Relaxed structures from a DFT study of HCOOH adsorbed on Rh(111) precovered with 3.0 CH2CHCH2 per nm²

They can include metastable forms and reference structures, such as a clean host or a free molecule. Learned potentials proposed many of the starting structures, and made any amorphous part.

A slab (C10H17O2Rh64), relaxed in rev-vdW-DF2 with the first 32 atoms held:
93
Lattice="10.7803 0 0 -5.3901 9.336 0 0 0 25" pbc="T T F"
Rh 0 1.556 6
Rh 2.695 1.556 6
Rh 5.39 1.556 6
Rh 8.085 1.556 6
Rh -1.347 3.89 6
Rh 1.347 3.89 6
Rh 4.043 3.89 6
Rh 6.738 3.89 6
Rh -2.695 6.224 6
Rh 0 6.224 6
Rh 2.695 6.224 6
Rh 5.39 6.224 6
Rh -4.043 8.558 6
Rh -1.348 8.558 6
Rh 1.348 8.558 6
Rh 4.043 8.558 6
Rh 1.347 0.778 8.2
Rh 4.043 0.778 8.2
Rh 6.738 0.778 8.2
Rh 9.433 0.778 8.2
Rh 0 3.112 8.2
Rh 2.695 3.112 8.2
Rh 5.39 3.112 8.2
Rh 8.085 3.112 8.2
Rh -1.347 5.446 8.2
Rh 1.347 5.446 8.2
Rh 4.043 5.446 8.2
Rh 6.738 5.446 8.2
Rh -2.695 7.78 8.2
Rh 0 7.78 8.2
Rh 2.695 7.78 8.2
Rh 5.39 7.78 8.2
Rh -4.042 7.001 10.339
Rh 2.701 0.009 10.393
Rh 5.382 0.012 10.361
Rh 8.078 0.003 10.39
Rh 1.341 2.332 10.382
Rh 4.036 2.337 10.396
Rh 6.74 2.335 10.401
Rh 9.418 2.334 10.361
Rh -0.012 4.686 10.39
Rh 2.709 4.669 10.36
Rh 5.386 4.657 10.381
Rh 8.069 4.657 10.379
Rh -1.346 7.003 10.381
Rh 1.337 6.997 10.362
Rh 4.033 7.017 10.369
Rh 5.378 9.33 10.365
Rh 5.383 1.536 12.507
Rh -0.003 1.562 12.498
Rh -1.357 3.881 12.512
Rh 1.341 3.903 12.509
Rh -2.723 6.226 12.499
Rh 2.684 6.219 12.494
Rh 5.387 6.255 12.486
Rh -4.048 8.545 12.5
Rh 1.331 8.555 12.49
Rh 2.672 1.568 12.626
Rh 4.035 3.925 12.627
Rh -1.367 8.542 12.615
Rh 8.084 1.532 12.65
Rh 6.74 3.905 12.725
Rh 0 6.203 12.723
Rh 4.05 8.541 12.715
H 0.734 2.872 14.432
C 9.392 0.147 14.725
C 8.257 1.066 14.708
C 5.817 3.604 14.739
C 4.472 4.169 14.678
C -0.055 7.32 14.709
C -1.217 8.191 14.69
O 2.629 1.446 14.845
C 7.002 4.389 14.797
C -0.083 5.905 14.837
C 3.928 8.066 14.803
H 10.371 0.599 14.915
H 4.418 5.234 14.943
H 0.913 7.817 14.86
H 7.307 0.625 15.046
H 5.891 2.539 14.988
H 6.902 5.466 14.985
H -2.154 7.73 15.034
H -1.024 5.426 15.125
H 4.815 7.521 15.139
H 2.979 7.584 15.062
H -1.059 9.19 15.113
H 8.466 2.024 15.202
H 3.706 3.582 15.193
H 7.919 3.948 15.193
H 0.815 5.393 15.19
O 0.849 2.731 15.46
C 1.875 1.945 15.683
H 2.026 1.745 16.759

A slab (C10H17O2Rh64), relaxed in rev-vdW-DF2 with the first 32 atoms held:
93
Lattice="10.7803 0 0 -5.3901 9.336 0 0 0 25" pbc="T T F"
Rh 0 1.556 6
Rh 2.695 1.556 6
Rh 5.39 1.556 6
Rh 8.085 1.556 6
Rh -1.347 3.89 6
Rh 1.347 3.89 6
Rh 4.043 3.89 6
Rh 6.738 3.89 6
Rh -2.695 6.224 6
Rh 0 6.224 6
Rh 2.695 6.224 6
Rh 5.39 6.224 6
Rh -4.043 8.558 6
Rh -1.348 8.558 6
Rh 1.348 8.558 6
Rh 4.043 8.558 6
Rh 1.347 0.778 8.2
Rh 4.043 0.778 8.2
Rh 6.738 0.778 8.2
Rh 9.433 0.778 8.2
Rh 0 3.112 8.2
Rh 2.695 3.112 8.2
Rh 5.39 3.112 8.2
Rh 8.085 3.112 8.2
Rh -1.347 5.446 8.2
Rh 1.347 5.446 8.2
Rh 4.043 5.446 8.2
Rh 6.738 5.446 8.2
Rh -2.695 7.78 8.2
Rh 0 7.78 8.2
Rh 2.695 7.78 8.2
Rh 5.39 7.78 8.2
Rh 2.693 0.012 10.358
Rh 5.378 0.011 10.369
Rh 8.073 0 10.393
Rh 10.775 0.004 10.387
Rh 1.335 2.341 10.398
Rh 4.037 2.349 10.366
Rh 9.435 2.327 10.354
Rh 6.744 2.354 10.382
Rh 0.006 4.665 10.368
Rh 2.691 4.667 10.382
Rh 5.384 4.667 10.395
Rh 8.081 4.669 10.383
Rh -1.355 7.003 10.383
Rh 1.342 7.019 10.362
Rh 4.051 7.014 10.378
Rh 6.74 6.995 10.361
Rh 2.694 1.539 12.502
Rh 5.364 1.589 12.506
Rh 8.065 1.566 12.495
Rh -1.333 3.878 12.496
Rh -0.006 6.208 12.489
Rh 5.37 6.232 12.501
Rh 2.682 6.25 12.489
Rh -4.014 8.546 12.511
Rh -0.007 1.532 12.623
Rh 4.013 3.905 12.637
Rh -2.697 6.218 12.617
Rh 1.303 8.557 12.58
Rh 1.331 3.899 12.732
Rh 6.755 3.885 12.734
Rh -1.359 8.55 12.655
Rh 4.043 8.546 12.698
O 0.744 8.904 14.532
C -0.551 8.601 14.639
C 9.381 0.217 14.688
C -0.251 1.117 14.688
C 3.551 4.03 14.697
C 6.86 4.895 14.742
C -2.868 5.905 14.695
H 8.387 0.661 14.849
C 7.107 3.495 14.811
C 2.165 3.57 14.751
C 1.047 4.45 14.791
C 4.08 8.138 14.802
H 0.683 0.655 15.041
H 4.302 1.066 15.017
H 2.003 2.52 15.016
H 8.136 3.168 15.006
H 3.677 5.08 15.003
H 5.85 5.248 14.976
H 1.227 5.516 14.974
H -1.886 5.553 15.045
H -0.778 7.591 15.027
H -3.141 6.876 15.13
H 3.189 7.593 15.125
H 5.037 7.696 15.099
H -0.443 2.088 15.162
H 6.346 2.825 15.217
H 4.265 3.372 15.212
H 0.093 4.085 15.181
O 4.068 0.174 15.362

A slab (C10H17O2Rh64), relaxed in rev-vdW-DF2 with the first 32 atoms held:
93
Lattice="10.7803 0 0 -5.3901 9.336 0 0 0 25" pbc="T T F"
Rh 0 1.556 6
Rh 2.695 1.556 6
Rh 5.39 1.556 6
Rh 8.085 1.556 6
Rh -1.347 3.89 6
Rh 1.347 3.89 6
Rh 4.043 3.89 6
Rh 6.738 3.89 6
Rh -2.695 6.224 6
Rh 0 6.224 6
Rh 2.695 6.224 6
Rh 5.39 6.224 6
Rh -4.043 8.558 6
Rh -1.348 8.558 6
Rh 1.348 8.558 6
Rh 4.043 8.558 6
Rh 1.347 0.778 8.2
Rh 4.043 0.778 8.2
Rh 6.738 0.778 8.2
Rh 9.433 0.778 8.2
Rh 0 3.112 8.2
Rh 2.695 3.112 8.2
Rh 5.39 3.112 8.2
Rh 8.085 3.112 8.2
Rh -1.347 5.446 8.2
Rh 1.347 5.446 8.2
Rh 4.043 5.446 8.2
Rh 6.738 5.446 8.2
Rh -2.695 7.78 8.2
Rh 0 7.78 8.2
Rh 2.695 7.78 8.2
Rh 5.39 7.78 8.2
Rh 0.004 9.334 10.349
Rh 8.095 0.001 10.386
Rh 1.35 2.333 10.388
Rh 4.04 2.338 10.361
Rh 6.749 2.339 10.378
Rh 9.433 2.325 10.364
Rh -0.012 4.68 10.371
Rh 2.699 4.684 10.361
Rh 5.4 4.667 10.377
Rh 8.073 4.665 10.37
Rh -1.349 6.994 10.364
Rh 1.345 6.996 10.38
Rh 4.024 7.005 10.391
Rh 6.726 7.012 10.366
Rh -2.716 9.334 10.401
Rh 5.382 9.325 10.383
Rh 5.378 1.546 12.488
Rh -0.013 1.584 12.523
Rh -1.349 3.903 12.496
Rh 1.333 3.888 12.5
Rh 4.022 3.906 12.505
Rh -2.717 6.215 12.494
Rh 5.368 6.2 12.498
Rh -1.34 8.573 12.499
Rh 1.339 8.588 12.498
Rh 2.713 1.577 12.61
Rh 8.079 1.562 12.635
Rh 4.046 8.542 12.619
Rh 6.716 3.891 12.732
Rh -0.039 6.244 12.722
Rh 2.651 6.224 12.652
Rh -4.03 8.556 12.703
H 1.147 2.774 14.483
C 7.88 1.933 14.703
C 7.56 3.359 14.733
C 2.099 6.247 14.705
C 4.556 8.293 14.663
C -4.886 8.861 14.721
O 3.164 1.588 14.834
C 6.24 3.885 14.818
C 0.691 5.86 14.75
C -0.386 6.787 14.776
C -3.694 8.088 14.771
H 8.396 4.041 14.941
H 4.521 7.224 14.918
H 0.559 0.588 14.971
H 5.418 3.195 15.038
H 0.462 4.827 15.02
H -3.782 7.014 14.97
H 2.274 7.275 15.047
H -0.176 7.847 14.963
H 7.075 1.276 15.066
H 8.856 1.689 15.144
H -1.361 6.446 15.135
H -2.772 8.548 15.131
H 6.095 4.9 15.199
H 2.786 5.527 15.174
H 3.781 8.867 15.187
O 1.353 2.773 15.505
C 2.485 2.14 15.701
H 2.797 2.136 16.761

A slab (C10H17O2Rh64), relaxed in rev-vdW-DF2 with the first 32 atoms held:
93
Lattice="10.7803 0 0 -5.3901 9.336 0 0 0 25" pbc="T T F"
Rh 0 1.556 6
Rh 2.695 1.556 6
Rh 5.39 1.556 6
Rh 8.085 1.556 6
Rh -1.347 3.89 6
Rh 1.347 3.89 6
Rh 4.043 3.89 6
Rh 6.738 3.89 6
Rh -2.695 6.224 6
Rh 0 6.224 6
Rh 2.695 6.224 6
Rh 5.39 6.224 6
Rh -4.043 8.558 6
Rh -1.348 8.558 6
Rh 1.348 8.558 6
Rh 4.043 8.558 6
Rh 1.347 0.778 8.2
Rh 4.043 0.778 8.2
Rh 6.738 0.778 8.2
Rh 9.433 0.778 8.2
Rh 0 3.112 8.2
Rh 2.695 3.112 8.2
Rh 5.39 3.112 8.2
Rh 8.085 3.112 8.2
Rh -1.347 5.446 8.2
Rh 1.347 5.446 8.2
Rh 4.043 5.446 8.2
Rh 6.738 5.446 8.2
Rh -2.695 7.78 8.2
Rh 0 7.78 8.2
Rh 2.695 7.78 8.2
Rh 5.39 7.78 8.2
Rh 2.7 0.001 10.4
Rh 8.08 0.006 10.411
Rh 1.343 2.33 10.382
Rh 4.04 2.335 10.372
Rh 6.739 2.336 10.388
Rh 9.422 2.334 10.36
Rh -0.019 4.687 10.391
Rh 2.697 4.679 10.357
Rh 5.401 4.668 10.391
Rh 8.078 4.668 10.362
Rh -1.347 7.004 10.384
Rh 1.35 6.998 10.385
Rh 4.029 7.006 10.385
Rh 6.728 7.003 10.351
Rh 0.006 9.326 10.361
Rh 5.38 9.325 10.356
Rh -0.012 1.549 12.507
Rh 5.365 1.542 12.498
Rh -1.346 3.892 12.508
Rh 1.328 3.888 12.504
Rh 4.019 3.864 12.5
Rh -2.742 6.232 12.499
Rh -4.048 8.564 12.501
Rh 1.353 8.551 12.508
Rh 8.068 1.541 12.65
Rh 2.677 1.565 12.634
Rh 6.708 3.898 12.649
Rh 2.697 6.166 12.606
Rh 5.381 6.249 12.616
Rh -1.36 8.549 12.615
Rh 4.063 8.573 12.617
Rh -0.029 6.207 12.716
H 0.671 2.617 14.416
C 3.37 5.844 14.605
C 4.579 6.673 14.602
C 7.898 3.041 14.688
C -0.057 7.343 14.707
C 4.382 8.121 14.66
C -1.149 8.303 14.695
C 7.966 1.613 14.762
O 2.83 1.662 14.846
H -1.925 3.576 14.792
C 6.703 3.825 14.763
C -0.235 5.937 14.824
H 3.534 4.788 14.872
H 0.952 7.75 14.866
H 5.234 8.696 15.047
H 7.064 1.094 15.111
H 8.902 1.204 15.149
H 5.797 3.316 15.118
H 6.828 4.843 15.144
H -1.238 5.586 15.093
H 5.492 6.269 15.068
H -2.109 7.922 15.072
H 3.43 8.431 15.116
H -0.904 9.296 15.087
H 0.578 5.317 15.208
H 2.513 6.262 15.159
O 0.83 2.575 15.446
C 2.014 2.062 15.68
H 2.249 2.015 16.758

A slab (C10H17O2Rh64), relaxed in rev-vdW-DF2 with the first 32 atoms held:
93
Lattice="10.7803 0 0 -5.3901 9.336 0 0 0 25" pbc="T T F"
Rh 0 1.556 6
Rh 2.695 1.556 6
Rh 5.39 1.556 6
Rh 8.085 1.556 6
Rh -1.347 3.89 6
Rh 1.347 3.89 6
Rh 4.043 3.89 6
Rh 6.738 3.89 6
Rh -2.695 6.224 6
Rh 0 6.224 6
Rh 2.695 6.224 6
Rh 5.39 6.224 6
Rh -4.043 8.558 6
Rh -1.348 8.558 6
Rh 1.348 8.558 6
Rh 4.043 8.558 6
Rh 1.347 0.778 8.2
Rh 4.043 0.778 8.2
Rh 6.738 0.778 8.2
Rh 9.433 0.778 8.2
Rh 0 3.112 8.2
Rh 2.695 3.112 8.2
Rh 5.39 3.112 8.2
Rh 8.085 3.112 8.2
Rh -1.347 5.446 8.2
Rh 1.347 5.446 8.2
Rh 4.043 5.446 8.2
Rh 6.738 5.446 8.2
Rh -2.695 7.78 8.2
Rh 0 7.78 8.2
Rh 2.695 7.78 8.2
Rh 5.39 7.78 8.2
Rh 4.033 7.008 10.343
Rh 0.006 0.011 10.383
Rh 8.072 0.012 10.387
Rh 1.335 2.344 10.361
Rh 4.045 2.324 10.355
Rh 6.744 2.324 10.367
Rh 9.421 2.339 10.399
Rh -2.678 4.666 10.392
Rh -0.008 4.672 10.387
Rh 2.671 4.672 10.371
Rh 5.396 4.668 10.356
Rh -4.039 7.013 10.369
Rh -1.35 7.011 10.36
Rh 1.336 7.023 10.377
Rh -2.703 9.332 10.388
Rh -0.008 9.328 10.398
Rh -0.008 1.555 12.504
Rh 2.687 1.594 12.507
Rh 5.35 1.581 12.511
Rh 4.037 3.897 12.516
Rh 6.71 3.896 12.523
Rh -2.723 6.218 12.503
Rh 2.7 6.219 12.506
Rh 5.362 6.213 12.504
Rh -0.008 6.259 12.499
Rh 4.05 8.539 12.499
Rh 8.067 1.552 12.62
Rh 1.353 3.909 12.63
Rh -1.387 8.569 12.636
Rh -1.353 3.921 12.733
Rh 1.356 8.55 12.724
Rh -4.079 8.561 12.722
C 6.822 0.171 14.736
C 7.884 1.169 14.693
C -0.381 3.525 14.745
C 1.018 3.933 14.708
C -3.24 8.05 14.713
C -1.875 8.569 14.697
C -1.476 4.431 14.811
C 1.659 8.105 14.804
C -4.403 8.868 14.813
H -3.36 6.971 14.891
H 3.598 0.272 15.049
H 5.817 0.543 14.966
H 8.861 0.792 15.032
H -0.579 2.472 14.975
H -1.243 5.487 14.994
H 2.673 7.742 15.008
H 1.114 0.585 15.088
H 1.72 3.206 15.138
H 1.213 4.957 15.059
H 5.438 8.414 15.142
H 7.61 2.126 15.153
H 8.348 4.106 15.226
H 4.348 4.302 15.182
H 0.87 7.453 15.187
H -1.14 7.908 15.175
C 5.081 4.77 15.872
O 6.138 4.287 16.208
O 4.626 5.976 16.285
H 5.312 6.353 16.878

A slab (C9H15Rh64), relaxed in rev-vdW-DF2 with the first 32 atoms held:
88
Lattice="10.7803 0 0 -5.3901 9.336 0 0 0 25" pbc="T T F"
Rh 0 1.556 6
Rh 2.695 1.556 6
Rh 5.39 1.556 6
Rh 8.085 1.556 6
Rh -1.347 3.89 6
Rh 1.347 3.89 6
Rh 4.043 3.89 6
Rh 6.738 3.89 6
Rh -2.695 6.224 6
Rh 0 6.224 6
Rh 2.695 6.224 6
Rh 5.39 6.224 6
Rh -4.043 8.558 6
Rh -1.348 8.558 6
Rh 1.348 8.558 6
Rh 4.043 8.558 6
Rh 1.347 0.778 8.2
Rh 4.043 0.778 8.2
Rh 6.738 0.778 8.2
Rh 9.433 0.778 8.2
Rh 0 3.112 8.2
Rh 2.695 3.112 8.2
Rh 5.39 3.112 8.2
Rh 8.085 3.112 8.2
Rh -1.347 5.446 8.2
Rh 1.347 5.446 8.2
Rh 4.043 5.446 8.2
Rh 6.738 5.446 8.2
Rh -2.695 7.78 8.2
Rh 0 7.78 8.2
Rh 2.695 7.78 8.2
Rh 5.39 7.78 8.2
Rh 6.738 6.998 10.342
Rh 5.387 0.008 10.365
Rh 8.079 0.003 10.394
Rh 1.335 2.334 10.366
Rh 4.051 2.342 10.365
Rh 6.744 2.335 10.4
Rh 9.417 2.336 10.368
Rh -0.014 4.689 10.396
Rh 2.703 4.669 10.372
Rh 5.385 4.66 10.384
Rh 8.066 4.657 10.384
Rh -1.346 7.003 10.384
Rh 1.337 6.997 10.367
Rh 4.034 7.019 10.375
Rh -2.687 9.334 10.371
Rh 5.378 9.332 10.367
Rh 5.372 1.536 12.507
Rh 0.024 1.567 12.511
Rh 2.686 1.563 12.515
Rh -1.356 3.883 12.516
Rh 1.345 3.88 12.521
Rh -2.726 6.228 12.503
Rh 2.687 6.221 12.502
Rh 5.381 6.253 12.493
Rh -4.037 8.555 12.505
Rh 1.335 8.554 12.497
Rh 8.086 1.54 12.639
Rh 4.02 3.901 12.627
Rh -1.378 8.561 12.639
Rh 6.726 3.91 12.729
Rh -0.003 6.209 12.722
Rh 4.056 8.548 12.713
C 9.458 0.249 14.703
C 8.297 1.132 14.702
C 5.739 3.51 14.739
C 4.352 3.956 14.705
C -0.08 7.332 14.721
C -1.242 8.208 14.712
C 6.859 4.383 14.813
C -0.121 5.915 14.832
C 4.02 8.168 14.817
H -0.345 0.732 14.855
H 0.892 7.819 14.88
H 5.905 2.447 14.952
H 4.189 4.988 15.045
H 6.673 5.446 15.011
H 7.37 0.662 15.063
H 3.631 3.25 15.137
H -1.071 5.443 15.108
H 4.92 7.64 15.144
H -2.178 7.744 15.053
H 3.082 7.69 15.118
H 8.483 2.105 15.172
H 7.801 4.01 15.223
H 0.769 5.386 15.186
H -1.081 9.2 15.156
